Relaxed structures from a DFT study of the aqueous cleavage of the Si-Si bond of Si(OH)2F-SiH3 (a cluster model of silicon) by water; 3 further explicit waters

They can include metastable forms and fragments. Learned potentials proposed many of the starting structures.

The reactants' complex (1 F, 13 H, 6 O and 2 Si atoms, singlet), relaxed in B3LYP-D4 in a continuum of water:
22
pbc="F F F"
O -0.813 1.521 0.335
Si 0.065 0.828 1.518
O 1.056 -0.351 0.96
F 1.118 1.925 2.1
Si -1.354 0.166 3.252
O -0.066 -2.363 -0.302
O 0.229 1.319 -2.132
O 2.645 0.523 -1.197
O -0.962 -1.135 -2.561
H -0.461 1.527 -0.598
H 0.628 -1.146 0.509
H -2.215 1.299 3.681
H -2.217 -0.946 2.775
H -0.554 -0.305 4.412
H -0.454 -1.957 -1.121
H -0.82 -2.724 0.188
H 0.247 2.063 -2.752
H 1.175 1.088 -1.934
H 2.227 0.14 -0.394
H 3.046 -0.23 -1.657
H -1.924 -1.022 -2.595
H -0.597 -0.221 -2.486

The products' complex (1 F, 13 H, 6 O and 2 Si atoms, singlet), relaxed in B3LYP-D4 in a continuum of water:
22
pbc="F F F"
O -1.279 1.514 -0.426
Si -1.325 0.241 -1.425
O 0.106 -0.5 -1.606
F -1.793 0.771 -2.882
Si 1.053 -1.478 1.5
O -2.812 -1.525 1.545
O 2.43 0.903 -1.53
O -2.479 -0.818 -1.023
O 1.087 2.48 0.314
H -0.402 1.884 -0.12
H 0.95 0.016 -1.626
H 1.464 -1.913 2.86
H 2.235 -0.935 0.79
H 0.013 -0.43 1.626
H -3.742 -1.462 1.815
H -2.345 -0.902 2.126
H 3.178 0.363 -1.227
H 2.736 1.334 -2.345
H 0.509 -2.645 0.765
H -2.595 -1.077 -0.07
H 1.687 1.969 -0.275
H 1.324 2.209 1.214

An intermediate (1 F, 13 H, 6 O and 2 Si atoms, singlet), relaxed in B3LYP-D4 in a continuum of water:
22
pbc="F F F"
O -0.699 -1.413 0.666
Si -0.418 -0.706 -0.85
O 1.163 -0.211 -1.199
F -0.055 -2.298 -1.527
Si -2.152 -0.576 -2.439
O 0.708 1.741 1.686
O 2.862 1.256 0.343
O -0.708 0.934 -0.179
O 0.276 -0.435 3.016
H -0.629 -2.379 0.648
H 1.678 -0.913 -1.625
H -3.061 0.596 -2.277
H -3.011 -1.795 -2.414
H -1.582 -0.488 -3.815
H 0.603 0.969 2.341
H 1.634 1.652 1.276
H 2.314 0.741 -0.303
H 3.218 2.007 -0.156
H -1.635 1.107 0.042
H 0.063 1.442 0.875
H -0.434 -0.378 3.675
H -0.135 -0.854 2.216
